Relaxed structures from a DFT study of an adatom of Se on free-standing monolayer 1T-HfSe2

They can include metastable forms and reference structures, such as a clean host or a free molecule. Learned potentials proposed many of the starting structures, and made any amorphous part.

A slab (Hf36Se73), relaxed in HSE06:
109
Lattice="22.623 0 0 -11.3115 19.5921 0 0 0 19" pbc="T T F"
Se 13.198 1.077 7.145
Se 11.305 4.333 7.122
Se 15.083 4.324 7.144
Se -1.877 7.589 7.115
Se 1.873 7.586 7.117
Se 5.665 7.605 7.095
Se 9.424 7.601 7.089
Se 13.19 7.603 7.087
Se 16.951 7.61 7.09
Se -3.773 10.888 7.071
Se -0.004 10.88 7.069
Se 3.765 10.883 7.066
Se 7.541 10.887 7.068
Se 11.309 10.895 7.077
Se 15.074 10.893 7.074
Se -5.664 14.177 7.113
Se -1.893 14.16 7.089
Se 1.88 14.158 7.082
Se 5.656 14.173 7.095
Se 9.427 14.178 7.128
Se 13.193 14.185 7.137
Se -0.008 17.415 7.117
Se 3.779 17.417 7.136
Se 5.616 1.07 7.241
Se 9.41 1.077 7.154
Se 17 1.07 7.225
Se 3.825 4.335 7.167
Se 7.532 4.323 7.155
Se 18.795 4.337 7.158
Se -7.559 17.45 7.224
Se -3.792 17.418 7.152
Se 7.556 17.452 7.205
Se 0 4.255 7.329
Se 1.752 1.019 7.519
Se 20.869 1.018 7.512
Se 11.314 17.601 7.451
Hf -1.887 9.798 8.628
Hf 1.88 9.798 8.627
Hf 5.667 9.816 8.621
Hf 9.424 9.799 8.625
Hf 13.191 9.8 8.626
Hf 16.952 9.811 8.622
Hf -3.775 13.056 8.643
Hf -0.004 13.06 8.632
Hf 3.767 13.055 8.631
Hf 7.544 13.073 8.646
Hf 9.442 3.258 8.701
Hf 13.174 3.257 8.693
Hf 20.551 3.303 8.747
Hf -0.002 6.529 8.729
Hf 7.551 6.539 8.673
Hf 11.309 6.537 8.66
Hf 15.066 6.54 8.665
Hf -3.798 6.576 8.681
Hf 3.795 6.58 8.688
Hf 11.308 13.055 8.668
Hf 15.075 13.069 8.658
Hf -5.666 16.309 8.73
Hf -1.889 16.316 8.676
Hf 1.884 16.315 8.666
Hf 5.661 16.306 8.709
Hf 9.445 16.325 8.747
Hf -3.773 19.565 8.728
Hf -0.005 19.573 8.686
Hf 3.762 19.565 8.71
Hf 2.069 3.306 8.753
Hf 5.722 3.256 8.784
Hf 16.893 3.257 8.771
Hf 13.176 16.32 8.768
Hf 7.525 19.564 8.849
Hf -7.54 19.564 8.863
Hf -0.009 0.06 9.448
Se 9.436 5.454 10.233
Se 13.185 5.452 10.227
Se 16.937 5.48 10.249
Se -3.785 8.746 10.203
Se -0.004 8.748 10.217
Se 3.776 8.749 10.205
Se 7.543 8.727 10.198
Se 11.308 8.716 10.193
Se 15.074 8.722 10.196
Se 13.197 11.947 10.206
Se -5.65 11.956 10.198
Se -1.885 11.966 10.191
Se 1.88 11.969 10.187
Se 5.642 11.96 10.19
Se 9.415 11.951 10.201
Se -3.75 15.203 10.238
Se -0.001 15.212 10.216
Se 3.747 15.205 10.224
Se 1.866 18.475 10.25
Se 7.583 2.164 10.302
Se 11.312 2.164 10.258
Se 15.036 2.161 10.289
Se -1.953 5.538 10.276
Se 1.942 5.538 10.28
Se 5.68 5.484 10.259
Se -7.507 15.166 10.279
Se 7.495 15.167 10.263
Se 11.302 15.161 10.298
Se -5.591 18.46 10.337
Se -1.866 18.476 10.259
Se 5.582 18.458 10.318
Se 3.823 2.21 10.389
Se 18.794 2.207 10.378
Se -0.007 2.686 10.459
Se -9.23 18.313 10.494
Se 9.217 18.306 10.483
Se -0.018 0.905 11.934

A slab (Hf36Se73, charge -1, net moment 1 μB), relaxed in HSE06:
109
Lattice="22.623 0 0 -11.3115 19.5921 0 0 0 19" pbc="T T F"
Se 7.539 4.327 7.332
Se 5.633 7.629 7.333
Se 9.439 7.625 7.306
Se 9.422 1.035 7.41
Se 11.324 4.33 7.351
Se 3.782 4.359 7.381
Se 15.085 4.356 7.447
Se 13.237 7.629 7.381
Se 3.723 10.906 7.411
Se 7.528 10.906 7.353
Se 11.341 10.913 7.382
Se 9.431 14.15 7.45
Se 5.59 1.025 7.486
Se 13.253 1.039 7.48
Se 1.799 7.592 7.487
Se 17.047 7.587 7.538
Se -3.751 10.874 7.529
Se -0.043 10.874 7.503
Se 15.126 10.909 7.465
Se -1.9 14.14 7.503
Se -5.654 14.17 7.529
Se 1.863 14.167 7.485
Se 5.643 14.222 7.482
Se 13.209 14.233 7.539
Se -3.8 17.381 7.503
Se 0.005 17.385 7.485
Se -1.895 7.566 7.63
Se -7.591 17.431 7.63
Se 3.806 17.434 7.578
Se 1.708 0.976 7.804
Se 17.139 0.996 7.773
Se -0.184 4.255 7.804
Se 19.027 4.252 7.834
Se 7.549 17.608 7.777
Se 11.311 17.616 7.838
Se 20.771 1.106 8.105
Hf 1.96 3.306 8.944
Hf 5.689 3.26 8.947
Hf 9.438 3.26 8.896
Hf 7.547 6.533 8.855
Hf 11.312 6.53 8.88
Hf 3.783 6.558 8.947
Hf 5.657 9.806 8.897
Hf 9.427 9.795 8.881
Hf 13.2 9.795 8.946
Hf 13.193 3.258 8.973
Hf 16.935 3.279 9.045
Hf 15.079 6.536 9.007
Hf 1.877 9.794 9.008
Hf 3.768 13.068 9.002
Hf 7.534 13.059 8.975
Hf 11.316 13.052 9.009
Hf 9.425 16.287 9.048
Hf -3.774 19.583 9.007
Hf 0.006 19.585 9
Hf -5.65 9.786 9.058
Hf -1.888 9.77 9.121
Hf -7.544 13.067 9.059
Hf -3.774 13.058 9.082
Hf -0.003 13.059 9.055
Hf -5.678 16.335 9.121
Hf -1.888 16.322 9.055
Hf 1.9 16.334 9.076
Hf 3.751 0.025 9.187
Hf 15.105 0.018 9.153
Hf 0.013 6.498 9.187
Hf 18.846 6.486 9.22
Hf 5.684 16.334 9.155
Hf 13.157 16.339 9.221
Hf 18.939 0.047 9.727
Hf 22.546 0.073 9.821
Hf 20.763 3.158 9.817
Se 9.419 5.456 10.43
Se 7.55 8.692 10.431
Se 7.574 2.208 10.505
Se 11.266 2.198 10.511
Se 5.707 5.471 10.46
Se 13.137 5.459 10.502
Se 3.815 8.718 10.505
Se 11.284 8.69 10.456
Se 5.652 11.92 10.512
Se 9.412 11.91 10.503
Se 14.948 2.217 10.628
Se 3.892 2.264 10.601
Se 2.022 5.502 10.601
Se 15.035 8.716 10.558
Se 13.182 11.925 10.559
Se -5.667 11.965 10.621
Se -1.878 11.988 10.637
Se 1.901 11.963 10.577
Se 7.509 15.099 10.63
Se -3.752 15.235 10.637
Se -0.01 15.232 10.613
Se 3.739 15.186 10.63
Se -1.885 18.521 10.576
Se 1.825 18.502 10.629
Se 16.854 5.492 10.661
Se -3.797 8.754 10.686
Se 0.045 8.754 10.659
Se 11.3 15.113 10.664
Se -7.513 15.191 10.687
Se -5.592 18.518 10.659
Se 5.523 18.427 10.848
Se -1.867 5.587 10.911
Se -9.289 18.446 10.913
Se 18.385 2.362 10.984
Se 0.557 2.499 11.012
Se 9.353 18.004 10.986
Se 21.013 1.246 11.694

A slab (Hf36Se73, charge -1, net moment 1 μB), relaxed in HSE06:
109
Lattice="22.623 0 0 -11.3115 19.5921 0 0 0 19" pbc="T T F"
Se 7.542 4.365 7.445
Se 5.645 1.071 7.473
Se 9.44 1.071 7.473
Se 3.778 4.365 7.495
Se 11.306 4.365 7.495
Se 5.649 7.644 7.483
Se 9.436 7.644 7.483
Se 3.762 10.907 7.525
Se 7.542 10.929 7.523
Se 11.323 10.907 7.525
Se -5.656 14.123 7.524
Se -1.882 14.123 7.524
Se -7.564 17.394 7.53
Se -3.769 17.385 7.486
Se 0.026 17.394 7.529
Se 1.832 1.064 7.599
Se 13.253 1.064 7.599
Se 1.858 7.616 7.553
Se 13.227 7.616 7.554
Se -3.769 10.845 7.559
Se -0.017 10.868 7.55
Se 15.102 10.868 7.55
Se 1.892 14.161 7.557
Se 5.664 14.208 7.609
Se 9.42 14.209 7.61
Se 13.192 14.161 7.557
Se 0.002 4.341 7.65
Se 15.083 4.341 7.651
Se -1.92 7.559 7.658
Se 17.005 7.558 7.659
Se 3.807 17.452 7.666
Se 11.278 17.452 7.666
Se 7.542 17.635 7.906
Se 17.085 1.087 7.97
Se 20.623 1.087 7.97
Se 18.853 4.217 7.974
Hf 5.68 3.266 9.018
Hf 9.405 3.266 9.017
Hf 7.542 6.545 9.022
Hf -3.769 19.578 9.017
Hf 1.97 3.275 9.107
Hf 13.115 3.275 9.107
Hf 3.792 6.551 9.065
Hf 11.293 6.55 9.066
Hf -1.885 9.786 9.14
Hf 1.896 9.814 9.091
Hf 5.66 9.812 9.061
Hf 9.425 9.812 9.061
Hf 13.189 9.814 9.092
Hf 16.969 9.786 9.14
Hf -3.769 13.048 9.092
Hf 0.001 13.054 9.098
Hf 3.781 13.083 9.118
Hf 7.542 13.074 9.13
Hf 11.304 13.083 9.119
Hf 15.083 13.054 9.098
Hf -5.654 16.313 9.062
Hf -1.884 16.313 9.062
Hf 1.89 16.313 9.149
Hf 13.194 16.313 9.149
Hf -7.523 19.577 9.07
Hf -0.016 19.577 9.07
Hf 0.036 6.567 9.2
Hf 15.049 6.567 9.201
Hf 5.691 16.358 9.244
Hf 9.393 16.358 9.244
Hf 18.854 6.524 9.315
Hf -11.28 19.569 9.276
Hf 3.741 19.568 9.276
Hf -1.695 3.313 9.362
Hf 16.78 3.313 9.364
Hf 18.854 0.194 9.849
Se 3.864 2.169 10.632
Se 7.542 2.165 10.577
Se 11.22 2.169 10.632
Se 5.685 5.438 10.588
Se 9.4 5.438 10.588
Se 3.794 8.712 10.63
Se 7.542 8.699 10.608
Se 11.291 8.712 10.63
Se -3.769 15.237 10.633
Se -5.623 18.497 10.609
Se -1.915 18.497 10.609
Se 1.971 5.458 10.676
Se 13.113 5.458 10.676
Se 0.031 8.751 10.712
Se 15.053 8.751 10.713
Se -5.653 11.985 10.666
Se -1.886 11.985 10.666
Se 1.88 11.967 10.658
Se 5.654 11.952 10.661
Se 9.431 11.952 10.661
Se 13.205 11.967 10.659
Se -7.503 15.225 10.659
Se -0.035 15.225 10.659
Se 3.722 15.193 10.728
Se 11.363 15.193 10.728
Se -9.321 18.476 10.724
Se 1.782 18.475 10.724
Se 0.283 2.169 10.824
Se 14.801 2.168 10.825
Se -1.804 5.541 10.847
Se 16.889 5.541 10.848
Se -3.769 8.768 10.758
Se 7.542 15.182 10.777
Se 5.501 18.374 10.944
Se 9.584 18.375 10.944
Se 17.679 2.019 11.555
Se 20.03 2.021 11.554

A slab (Hf36Se73, charge -2), relaxed in HSE06:
109
Lattice="22.623 0 0 -11.3115 19.5921 0 0 0 19" pbc="T T F"
Se 9.415 1.072 6.845
Se 13.227 1.072 6.845
Se 11.321 4.339 6.82
Se 5.644 7.602 6.847
Se 9.427 7.619 6.82
Se 13.214 7.619 6.819
Se 16.997 7.602 6.845
Se -3.756 10.882 6.824
Se 0.009 10.871 6.824
Se 3.775 10.882 6.826
Se 7.55 10.904 6.847
Se 15.091 10.903 6.844
Se -1.884 14.149 6.823
Se 1.902 14.149 6.824
Se 0.009 17.405 6.824
Se 7.502 4.322 6.87
Se 15.139 4.321 6.869
Se -1.857 7.586 6.882
Se 1.875 7.586 6.883
Se 11.32 10.935 6.87
Se -5.662 14.177 6.881
Se 5.679 14.176 6.883
Se -3.796 17.408 6.881
Se 3.814 17.408 6.882
Se 5.593 1.055 6.986
Se 17.048 1.054 6.986
Se 0.009 4.302 7.027
Se 3.719 4.302 6.987
Se 18.923 4.302 6.986
Se 9.445 14.221 6.987
Se 13.195 14.222 6.986
Se -7.574 17.435 7.029
Se 7.591 17.434 7.027
Se 1.703 0.972 7.453
Se 20.939 0.972 7.454
Se 11.321 17.632 7.453
Hf 9.426 3.253 8.381
Hf 13.215 3.253 8.381
Hf -3.744 6.509 8.446
Hf 3.762 6.509 8.447
Hf 7.539 6.521 8.383
Hf 11.321 6.526 8.362
Hf 15.102 6.521 8.381
Hf -5.646 9.792 8.38
Hf -1.878 9.785 8.395
Hf 1.896 9.786 8.396
Hf 5.664 9.791 8.382
Hf 9.434 9.803 8.383
Hf 13.207 9.803 8.381
Hf -7.539 13.081 8.445
Hf -3.769 13.057 8.394
Hf 0.008 13.057 8.369
Hf 3.785 13.058 8.396
Hf 7.556 13.081 8.448
Hf -1.881 16.328 8.394
Hf 1.898 16.327 8.395
Hf -3.786 19.582 8.445
Hf 0.009 19.587 8.38
Hf 3.803 19.581 8.446
Hf 5.634 3.244 8.509
Hf 17.007 3.243 8.509
Hf 0.009 6.509 8.503
Hf 11.32 13.091 8.509
Hf -5.662 16.331 8.503
Hf 5.679 16.33 8.503
Hf -1.842 3.238 8.68
Hf 1.86 3.239 8.68
Hf -9.42 16.362 8.682
Hf 9.437 16.363 8.68
Hf -7.568 19.571 8.682
Hf 7.586 19.569 8.68
Hf -11.301 19.586 9.752
Se 11.32 2.174 9.936
Se 9.445 5.443 9.929
Se 13.196 5.443 9.929
Se 7.552 8.702 9.938
Se 11.321 8.692 9.929
Se 15.089 8.702 9.936
Se -1.866 11.975 9.937
Se 1.883 11.975 9.939
Se 0.009 15.221 9.937
Se 7.599 2.177 9.997
Se 15.042 2.177 9.997
Se 5.693 5.477 9.999
Se 16.948 5.477 9.998
Se -3.77 8.741 9.957
Se 3.788 8.741 9.959
Se 0.009 8.763 9.979
Se -5.618 11.942 9.956
Se 5.636 11.942 9.959
Se 9.415 11.923 9.999
Se 13.226 11.924 9.997
Se -3.71 15.204 9.977
Se 3.727 15.204 9.979
Se -1.839 18.487 9.956
Se 1.857 18.487 9.957
Se -1.911 5.579 10.099
Se 1.929 5.579 10.099
Se -7.426 15.131 10.099
Se 7.445 15.132 10.099
Se -5.505 18.458 10.099
Se 5.525 18.458 10.099
Se 3.86 2.219 10.187
Se 18.781 2.218 10.186
Se 11.32 15.141 10.187
Se 0.01 2.65 10.413
Se -9 18.258 10.414
Se 9.022 18.259 10.414
Se -11.3 19.585 12.181

A slab (Hf36Se73, charge +2), relaxed in rev-vdW-DF2:
109
Lattice="22.4991 0 0 -11.2495 19.4848 0 0 0 19" pbc="T T F"
Se -3.758 10.833 7.233
Se 0.007 10.833 7.23
Se -5.639 14.083 7.235
Se -1.876 14.096 7.219
Se 1.888 14.083 7.23
Se 7.52 17.228 7.249
Se -3.759 17.348 7.246
Se 0.007 17.348 7.244
Se 5.599 1.118 7.324
Se 9.374 1.118 7.316
Se 13.149 1.119 7.322
Se 3.789 4.373 7.307
Se 14.962 4.374 7.308
Se -1.876 7.582 7.27
Se 1.896 7.575 7.299
Se 5.638 7.556 7.34
Se 13.112 7.556 7.343
Se 16.853 7.575 7.303
Se 3.773 10.808 7.267
Se 7.512 10.78 7.302
Se 11.239 10.78 7.305
Se 14.977 10.809 7.272
Se 5.638 14.035 7.259
Se 9.376 14.011 7.278
Se 13.113 14.035 7.264
Se 11.231 17.228 7.252
Se -7.521 17.333 7.261
Se 3.771 17.333 7.255
Se 1.791 1.124 7.391
Se 16.958 1.125 7.389
Se 7.49 4.328 7.364
Se 11.26 4.328 7.364
Se 9.375 7.545 7.358
Se 20.625 1.189 7.527
Se -0.09 4.295 7.454
Se 18.838 4.296 7.456
Hf 1.993 3.384 8.809
Hf 16.756 3.383 8.811
Hf -5.619 9.781 8.829
Hf -1.875 9.789 8.811
Hf 1.869 9.781 8.825
Hf -7.485 12.977 8.824
Hf -3.746 13.014 8.794
Hf -0.004 13.014 8.791
Hf 3.735 12.977 8.818
Hf -9.336 16.169 8.84
Hf -5.618 16.239 8.815
Hf -1.875 16.246 8.811
Hf 1.867 16.239 8.81
Hf 5.586 16.169 8.835
Hf 7.525 19.276 8.805
Hf 11.224 19.277 8.807
Hf -3.755 19.47 8.849
Hf 0.005 19.47 8.847
Hf 9.375 3.243 8.936
Hf -3.767 6.584 8.878
Hf 0.018 6.585 8.874
Hf 3.778 6.568 8.947
Hf 5.633 9.749 8.886
Hf 9.375 9.72 8.919
Hf 13.116 9.749 8.891
Hf 7.489 12.938 8.867
Hf 11.26 12.938 8.87
Hf 9.375 16.098 8.889
Hf -7.514 19.466 8.865
Hf 3.764 19.465 8.861
Hf 5.67 3.24 8.957
Hf 13.079 3.24 8.957
Hf 7.508 6.498 8.954
Hf 11.242 6.498 8.956
Hf 14.972 6.567 8.951
Hf -1.876 3.38 9.171
Se -3.743 8.732 10.43
Se -0.004 8.732 10.427
Se -5.605 11.934 10.402
Se -1.874 11.942 10.379
Se 1.856 11.934 10.397
Se 5.6 11.912 10.44
Se 13.148 11.912 10.444
Se -7.478 15.144 10.413
Se 3.728 15.144 10.407
Se 7.477 15.112 10.435
Se 11.27 15.112 10.437
Se -3.747 15.164 10.385
Se -0.001 15.164 10.383
Se -9.372 18.331 10.428
Se 5.621 18.33 10.425
Se 9.374 18.3 10.45
Se -5.635 18.39 10.422
Se -1.874 18.391 10.414
Se 1.886 18.389 10.419
Se 7.491 2.13 10.498
Se 11.259 2.129 10.497
Se 3.673 2.165 10.465
Se 15.076 2.163 10.464
Se 1.869 5.435 10.469
Se 5.613 5.413 10.508
Se 9.374 5.398 10.521
Se 13.136 5.412 10.51
Se 16.881 5.434 10.472
Se -1.873 5.64 10.528
Se 3.723 8.706 10.467
Se 7.486 8.672 10.496
Se 11.261 8.671 10.498
Se 15.026 8.705 10.472
Se 9.373 11.899 10.458
Se 0.185 1.909 10.644
Se 18.564 1.908 10.641
Se 20.626 2.464 11.781

A slab (Hf36Se73, charge +1, net moment 1 μB), relaxed in rev-vdW-DF2:
109
Lattice="22.4991 0 0 -11.2495 19.4848 0 0 0 19" pbc="T T F"
Se -3.758 10.83 7.049
Se -0.004 10.824 7.045
Se 3.75 10.831 7.049
Se 9.361 1.073 7.149
Se 7.489 4.296 7.149
Se 11.246 4.308 7.124
Se -1.874 7.548 7.09
Se 1.864 7.549 7.088
Se 5.637 7.564 7.078
Se 9.376 7.559 7.084
Se 13.116 7.559 7.085
Se 16.854 7.563 7.081
Se 7.502 10.828 7.061
Se 11.246 10.837 7.073
Se 14.989 10.827 7.061
Se -5.637 14.103 7.091
Se -1.882 14.087 7.068
Se 1.874 14.088 7.07
Se 5.629 14.104 7.094
Se 9.373 14.101 7.126
Se 13.117 14.1 7.124
Se -3.771 17.326 7.135
Se -0.003 17.326 7.109
Se 3.764 17.327 7.14
Se 5.58 1.064 7.232
Se 13.131 1.073 7.153
Se 16.911 1.064 7.239
Se 3.805 4.304 7.152
Se 15.003 4.296 7.153
Se 18.685 4.304 7.156
Se -7.524 17.362 7.205
Se 7.515 17.362 7.21
Se -0.005 4.234 7.296
Se 11.244 17.504 7.432
Se 1.728 1.007 7.509
Se 20.761 1.007 7.512
Hf -1.876 9.744 8.621
Hf 1.868 9.743 8.62
Hf 9.371 9.744 8.639
Hf 13.12 9.744 8.639
Hf 5.635 9.762 8.625
Hf 16.856 9.761 8.626
Hf -3.754 12.981 8.638
Hf -0.004 12.992 8.628
Hf 3.745 12.981 8.64
Hf 9.389 3.24 8.716
Hf 13.102 3.24 8.72
Hf 2.048 3.293 8.75
Hf -0.004 6.492 8.717
Hf 3.774 6.544 8.677
Hf 7.51 6.501 8.678
Hf 11.246 6.5 8.679
Hf 14.981 6.501 8.682
Hf 18.718 6.544 8.681
Hf 7.503 13.001 8.658
Hf 11.245 12.979 8.685
Hf 14.989 13.002 8.656
Hf -5.637 16.216 8.728
Hf -1.881 16.228 8.677
Hf 1.874 16.228 8.679
Hf 5.629 16.216 8.733
Hf -3.753 19.461 8.732
Hf -0.005 19.467 8.704
Hf 3.744 19.46 8.737
Hf 5.687 3.239 8.801
Hf 16.803 3.239 8.807
Hf 20.442 3.292 8.753
Hf 9.392 16.233 8.764
Hf 13.099 16.233 8.76
Hf -7.496 19.458 8.874
Hf 7.487 19.457 8.88
Hf -0.003 0.059 9.46
Se -3.756 8.698 10.223
Se -0.004 8.705 10.227
Se 3.749 8.696 10.221
Se 7.496 8.677 10.224
Se 11.245 8.669 10.227
Se 14.995 8.678 10.226
Se -5.613 11.889 10.218
Se -1.875 11.901 10.205
Se 1.867 11.901 10.205
Se 5.605 11.887 10.219
Se 9.362 11.882 10.236
Se 13.13 11.883 10.235
Se -0.005 15.124 10.238
Se 7.537 2.148 10.332
Se 14.952 2.148 10.337
Se 11.244 2.15 10.297
Se 9.378 5.425 10.265
Se 13.112 5.426 10.267
Se -1.931 5.517 10.297
Se 1.924 5.517 10.294
Se 5.641 5.459 10.281
Se 16.85 5.46 10.286
Se -7.461 15.076 10.298
Se -3.732 15.118 10.254
Se 3.723 15.117 10.258
Se 7.454 15.075 10.302
Se 11.247 15.079 10.326
Se -1.862 18.368 10.286
Se 1.851 18.367 10.289
Se 3.786 2.198 10.413
Se 18.705 2.199 10.418
Se -5.56 18.354 10.359
Se 5.551 18.354 10.365
Se -0.004 2.707 10.503
Se -9.169 18.191 10.52
Se 9.164 18.192 10.524
Se 0.006 0.866 11.955

A slab (Hf36Se73), relaxed in rev-vdW-DF2:
109
Lattice="22.4991 0 0 -11.2495 19.4848 0 0 0 19" pbc="T T F"
Se 7.5 4.341 7.437
Se 5.612 1.066 7.455
Se 9.388 1.066 7.455
Se 3.763 4.342 7.481
Se 11.236 4.342 7.481
Se 1.842 7.573 7.544
Se 5.617 7.604 7.47
Se 9.383 7.604 7.47
Se 13.158 7.573 7.544
Se -3.75 10.781 7.545
Se -0.016 10.807 7.534
Se 3.739 10.847 7.515
Se 11.26 10.847 7.515
Se 15.016 10.807 7.534
Se 7.5 10.872 7.508
Se -5.626 14.043 7.498
Se -1.874 14.043 7.498
Se 1.885 14.086 7.539
Se 13.114 14.085 7.539
Se -7.526 17.295 7.512
Se -3.75 17.29 7.461
Se 0.026 17.295 7.512
Se 1.822 1.055 7.58
Se 13.178 1.055 7.58
Se 0.009 4.32 7.649
Se -1.909 7.512 7.647
Se 16.909 7.512 7.648
Se 5.629 14.131 7.593
Se 9.371 14.131 7.593
Se 3.783 17.361 7.65
Se 11.216 17.361 7.649
Se 14.991 4.319 7.651
Se 7.5 17.53 7.882
Se 17.002 1.069 7.96
Se 20.496 1.069 7.959
Se 18.749 4.19 7.955
Hf 5.653 3.247 9.02
Hf 9.347 3.248 9.02
Hf 7.5 6.514 9.025
Hf -3.751 19.467 9.008
Hf 1.97 3.256 9.101
Hf 13.03 3.255 9.103
Hf 3.774 6.517 9.073
Hf 11.225 6.517 9.073
Hf -5.621 9.736 9.136
Hf -1.879 9.736 9.136
Hf 1.897 9.774 9.092
Hf 5.627 9.762 9.063
Hf 9.372 9.763 9.063
Hf 13.103 9.773 9.092
Hf -3.75 12.989 9.086
Hf 0 12.98 9.093
Hf 3.765 13.025 9.123
Hf 7.5 13 9.133
Hf 11.235 13.024 9.123
Hf 14.999 12.981 9.094
Hf -5.627 16.225 9.051
Hf -1.873 16.225 9.051
Hf 1.875 16.218 9.149
Hf 13.123 16.219 9.149
Hf -7.478 19.469 9.066
Hf -0.024 19.469 9.066
Hf 0.042 6.553 9.212
Hf 14.957 6.551 9.213
Hf 5.666 16.272 9.239
Hf 9.333 16.271 9.239
Hf -1.675 3.295 9.339
Hf 16.677 3.293 9.342
Hf 18.749 6.483 9.33
Hf -11.21 19.452 9.279
Hf 3.707 19.451 9.279
Hf 18.748 0.206 9.869
Se 3.845 2.149 10.645
Se 7.499 2.147 10.596
Se 11.153 2.149 10.646
Se 5.655 5.406 10.609
Se 9.345 5.406 10.609
Se 7.5 8.651 10.622
Se -3.75 15.152 10.638
Se -5.591 18.389 10.622
Se -1.909 18.389 10.622
Se 1.962 5.424 10.692
Se 13.037 5.424 10.693
Se 0.026 8.706 10.727
Se 3.774 8.668 10.651
Se 11.225 8.668 10.651
Se 14.973 8.706 10.728
Se -5.623 11.922 10.678
Se -1.877 11.922 10.678
Se 1.862 11.901 10.678
Se 5.624 11.888 10.68
Se 9.376 11.888 10.68
Se 13.137 11.901 10.678
Se -7.459 15.144 10.671
Se -0.04 15.144 10.671
Se 3.697 15.107 10.744
Se 11.302 15.108 10.744
Se -9.265 18.37 10.743
Se 1.765 18.37 10.743
Se 0.296 2.153 10.839
Se 14.702 2.152 10.84
Se -3.75 8.728 10.774
Se 7.5 15.106 10.792
Se -1.8 5.5 10.865
Se 16.8 5.501 10.866
Se 5.462 18.267 10.964
Se 9.537 18.267 10.963
Se 17.548 2.017 11.563
Se 19.947 2.018 11.561

A slab (Hf36Se73, charge -1, net moment 1 μB), relaxed in rev-vdW-DF2:
109
Lattice="22.4991 0 0 -11.2495 19.4848 0 0 0 19" pbc="T T F"
Se 5.644 1.14 7.148
Se 9.376 1.099 7.084
Se 13.133 1.083 7.062
Se 16.903 1.068 7.124
Se 7.476 4.337 7.147
Se 11.24 4.339 7.084
Se 15.012 4.322 7.075
Se 18.776 4.312 7.124
Se -1.853 7.556 7.096
Se 1.873 7.56 7.131
Se 5.618 7.571 7.143
Se 9.362 7.585 7.113
Se 13.111 7.581 7.084
Se 16.878 7.57 7.063
Se -3.746 10.82 7.06
Se 0.009 10.816 7.072
Se 3.756 10.821 7.107
Se 7.502 10.834 7.144
Se 11.231 10.841 7.147
Se 14.986 10.815 7.085
Se 13.084 14.027 7.147
Se -5.647 14.094 7.103
Se -1.879 14.075 7.051
Se 1.887 14.069 7.072
Se 5.64 14.083 7.132
Se -3.779 17.328 7.103
Se 0.007 17.318 7.059
Se 3.78 17.311 7.096
Se 0.027 4.293 7.201
Se 3.721 4.304 7.224
Se 9.383 14.111 7.225
Se 7.546 17.314 7.203
Se -7.579 17.365 7.311
Se 20.789 0.987 7.425
Se 1.754 0.999 7.498
Se 11.261 17.466 7.498
Hf 11.273 0.004 8.633
Hf 13.126 3.248 8.64
Hf 14.999 6.493 8.64
Hf -1.884 9.748 8.643
Hf 16.882 9.721 8.634
Hf -3.749 12.994 8.632
Hf 0.001 12.989 8.634
Hf -1.878 16.234 8.632
Hf 1.865 16.242 8.643
Hf 7.561 -0.002 8.693
Hf 15.011 0 8.662
Hf 9.391 3.255 8.683
Hf 16.867 3.252 8.683
Hf -3.745 6.485 8.662
Hf -0.02 6.498 8.727
Hf 3.736 6.508 8.727
Hf 7.51 6.514 8.714
Hf 11.256 6.491 8.679
Hf 1.866 9.745 8.675
Hf 5.612 9.749 8.696
Hf 9.363 9.723 8.715
Hf 13.126 9.723 8.684
Hf -7.468 12.937 8.693
Hf 3.743 12.996 8.675
Hf 7.481 12.995 8.727
Hf -5.632 16.242 8.735
Hf 5.612 16.253 8.728
Hf 18.758 0.019 8.756
Hf 3.89 0.144 8.754
Hf 20.612 3.231 8.756
Hf 5.661 3.312 8.795
Hf 11.212 12.925 8.794
Hf 13.069 16.044 8.754
Hf 1.862 3.269 8.86
Hf 9.35 16.237 8.862
Hf -11.19 19.45 9.437
Se 11.267 2.16 10.228
Se 14.978 2.171 10.235
Se 13.132 5.407 10.233
Se 16.858 5.428 10.235
Se 15.013 8.647 10.229
Se -3.755 8.678 10.224
Se -5.593 11.883 10.237
Se -1.877 11.912 10.211
Se 1.851 11.921 10.24
Se -3.712 15.133 10.238
Se -0.005 15.154 10.211
Se -1.837 18.387 10.237
Se 1.856 18.398 10.224
Se 7.549 2.168 10.286
Se 18.688 2.201 10.319
Se 9.389 5.414 10.267
Se -1.915 5.483 10.299
Se 5.631 5.458 10.333
Se 11.255 8.646 10.267
Se -0.016 8.695 10.252
Se 3.733 8.692 10.279
Se 7.485 8.668 10.29
Se 5.588 11.906 10.28
Se 9.339 11.879 10.333
Se 13.146 11.863 10.286
Se -7.442 15.053 10.308
Se 3.712 15.152 10.253
Se -5.508 18.402 10.309
Se 5.543 18.402 10.299
Se 3.8 2.193 10.411
Se 1.872 5.491 10.352
Se 7.43 15.118 10.353
Se 11.251 15.097 10.411
Se -0.069 2.44 10.507
Se -8.911 18.134 10.478
Se 9.102 18.326 10.508
Se -10.496 19.051 11.949
